Relaxed structures from a DFT study of Ir(MeCp) adsorbed on Ir(111)

They can include metastable forms and reference structures, such as a clean host or a free molecule. Learned potentials proposed many of the starting structures, and made any amorphous part.

A slab (C6H7Ir97), relaxed in rev-vdW-DF2 with the first 64 atoms held:
110
Lattice="10.9144 0 0 -5.4572 9.4522 0 0 0 30" pbc="T T F"
Ir 1.364 0.788 6
Ir 4.093 0.788 6
Ir 6.822 0.788 6
Ir 9.55 0.788 6
Ir 0 3.151 6
Ir 2.729 3.151 6
Ir 5.457 3.151 6
Ir 8.186 3.151 6
Ir -1.364 5.514 6
Ir 1.364 5.514 6
Ir 4.093 5.514 6
Ir 6.822 5.514 6
Ir -2.729 7.877 6
Ir 0 7.877 6
Ir 2.729 7.877 6
Ir 5.457 7.877 6
Ir 0 0 8.228
Ir 2.729 0 8.228
Ir 5.457 0 8.228
Ir 8.186 0 8.228
Ir -1.364 2.363 8.228
Ir 1.364 2.363 8.228
Ir 4.093 2.363 8.228
Ir 6.822 2.363 8.228
Ir -2.729 4.726 8.228
Ir 0 4.726 8.228
Ir 2.729 4.726 8.228
Ir 5.457 4.726 8.228
Ir -4.093 7.089 8.228
Ir -1.364 7.089 8.228
Ir 1.364 7.089 8.228
Ir 4.093 7.089 8.228
Ir 0 1.575 10.456
Ir 2.729 1.575 10.456
Ir 5.457 1.575 10.456
Ir 8.186 1.575 10.456
Ir -1.364 3.938 10.456
Ir 1.364 3.938 10.456
Ir 4.093 3.938 10.456
Ir 6.822 3.938 10.456
Ir -2.729 6.301 10.456
Ir 0 6.301 10.456
Ir 2.729 6.301 10.456
Ir 5.457 6.301 10.456
Ir -4.093 8.665 10.456
Ir -1.364 8.665 10.456
Ir 1.364 8.665 10.456
Ir 4.093 8.665 10.456
Ir 1.364 0.788 12.684
Ir 4.093 0.788 12.684
Ir 6.822 0.788 12.684
Ir 9.55 0.788 12.684
Ir 0 3.151 12.684
Ir 2.729 3.151 12.684
Ir 5.457 3.151 12.684
Ir 8.186 3.151 12.684
Ir -1.364 5.514 12.684
Ir 1.364 5.514 12.684
Ir 4.093 5.514 12.684
Ir 6.822 5.514 12.684
Ir -2.729 7.877 12.684
Ir 0 7.877 12.684
Ir 2.729 7.877 12.684
Ir 5.457 7.877 12.684
Ir 8.19 0.004 14.896
Ir -1.365 2.373 14.909
Ir 1.372 2.359 14.897
Ir 4.098 2.361 14.897
Ir 6.835 2.374 14.917
Ir -2.725 4.724 14.904
Ir -0.007 4.722 14.909
Ir 2.732 4.723 14.904
Ir 5.474 4.725 14.91
Ir -4.084 7.076 14.91
Ir -1.366 7.072 14.917
Ir 1.363 7.084 14.896
Ir 4.099 7.086 14.9
Ir -2.724 9.449 14.897
Ir -5.453 9.451 14.904
Ir 0.002 9.451 14.9
Ir 8.2 1.538 17.081
Ir 0.019 1.559 17.086
Ir 2.745 1.566 17.088
Ir 5.465 1.563 17.087
Ir -1.266 3.882 17.133
Ir 1.388 3.931 17.087
Ir 4.098 3.927 17.085
Ir 6.758 3.893 17.139
Ir 0.04 6.308 17.082
Ir 2.738 6.299 17.088
Ir 5.437 6.314 17.082
Ir -2.721 6.382 17.135
Ir -4.08 8.667 17.084
Ir -1.349 8.666 17.087
Ir 1.377 8.658 17.085
Ir 4.1 8.658 17.088
Ir -2.696 4.707 19.049
H -0.501 2.256 20.386
H 8.817 1.477 20.454
H -0.37 5.005 20.829
C 9.455 2.24 20.924
H 6.603 3.094 20.9
C 8.801 3.581 20.899
C 7.386 3.849 20.919
C -1.446 4.858 20.886
C 7.183 5.27 20.945
H 6.224 5.781 20.934
C -2.439 5.894 20.904
H -2.247 6.964 20.868
H 9.648 1.933 21.966

A slab (C6H7Ir97), relaxed in rev-vdW-DF2 with the first 64 atoms held:
110
Lattice="10.9144 0 0 -5.4572 9.4522 0 0 0 30" pbc="T T F"
Ir 1.364 0.788 6
Ir 4.093 0.788 6
Ir 6.822 0.788 6
Ir 9.55 0.788 6
Ir 0 3.151 6
Ir 2.729 3.151 6
Ir 5.457 3.151 6
Ir 8.186 3.151 6
Ir -1.364 5.514 6
Ir 1.364 5.514 6
Ir 4.093 5.514 6
Ir 6.822 5.514 6
Ir -2.729 7.877 6
Ir 0 7.877 6
Ir 2.729 7.877 6
Ir 5.457 7.877 6
Ir 0 0 8.228
Ir 2.729 0 8.228
Ir 5.457 0 8.228
Ir 8.186 0 8.228
Ir -1.364 2.363 8.228
Ir 1.364 2.363 8.228
Ir 4.093 2.363 8.228
Ir 6.822 2.363 8.228
Ir -2.729 4.726 8.228
Ir 0 4.726 8.228
Ir 2.729 4.726 8.228
Ir 5.457 4.726 8.228
Ir -4.093 7.089 8.228
Ir -1.364 7.089 8.228
Ir 1.364 7.089 8.228
Ir 4.093 7.089 8.228
Ir 0 1.575 10.456
Ir 2.729 1.575 10.456
Ir 5.457 1.575 10.456
Ir 8.186 1.575 10.456
Ir -1.364 3.938 10.456
Ir 1.364 3.938 10.456
Ir 4.093 3.938 10.456
Ir 6.822 3.938 10.456
Ir -2.729 6.301 10.456
Ir 0 6.301 10.456
Ir 2.729 6.301 10.456
Ir 5.457 6.301 10.456
Ir -4.093 8.665 10.456
Ir -1.364 8.665 10.456
Ir 1.364 8.665 10.456
Ir 4.093 8.665 10.456
Ir 1.364 0.788 12.684
Ir 4.093 0.788 12.684
Ir 6.822 0.788 12.684
Ir 9.55 0.788 12.684
Ir 0 3.151 12.684
Ir 2.729 3.151 12.684
Ir 5.457 3.151 12.684
Ir 8.186 3.151 12.684
Ir -1.364 5.514 12.684
Ir 1.364 5.514 12.684
Ir 4.093 5.514 12.684
Ir 6.822 5.514 12.684
Ir -2.729 7.877 12.684
Ir 0 7.877 12.684
Ir 2.729 7.877 12.684
Ir 5.457 7.877 12.684
Ir -0.002 0.002 14.918
Ir 8.196 0.007 14.919
Ir 1.369 2.361 14.886
Ir 4.095 2.361 14.9
Ir 6.814 2.368 14.878
Ir 9.55 2.35 14.92
Ir -2.721 4.719 14.906
Ir 0.002 4.717 14.906
Ir 2.733 4.723 14.901
Ir 5.461 4.725 14.901
Ir -4.091 7.088 14.902
Ir -1.36 7.086 14.898
Ir 1.373 7.091 14.905
Ir 4.097 7.087 14.887
Ir -2.727 9.451 14.902
Ir 0.009 9.45 14.904
Ir 2.739 1.573 17.077
Ir 5.475 1.571 17.076
Ir 1.378 3.926 17.081
Ir 4.105 3.931 17.084
Ir 6.834 3.925 17.076
Ir -1.351 3.954 17.09
Ir -2.713 6.293 17.086
Ir 0.016 6.292 17.088
Ir 2.746 6.296 17.08
Ir 5.465 6.294 17.077
Ir -4.052 8.64 17.09
Ir 1.355 8.645 17.087
Ir -1.349 8.655 17.086
Ir 0.041 1.562 17.153
Ir 8.175 1.579 17.17
Ir 4.123 8.637 17.15
Ir 9.489 0.826 19.163
H 3.401 7.022 20.364
H 1.831 7.848 20.483
H 5.704 8.517 20.828
H 0.719 1.732 20.944
C 2.828 7.764 20.938
C 4.953 9.297 20.934
C -0.255 1.253 20.99
C 3.525 9.083 20.953
C 8.362 0.931 21.053
H 7.29 1.117 21.072
C 9.392 1.928 21.083
H -1.671 3.005 21.116
H 2.709 7.387 21.967
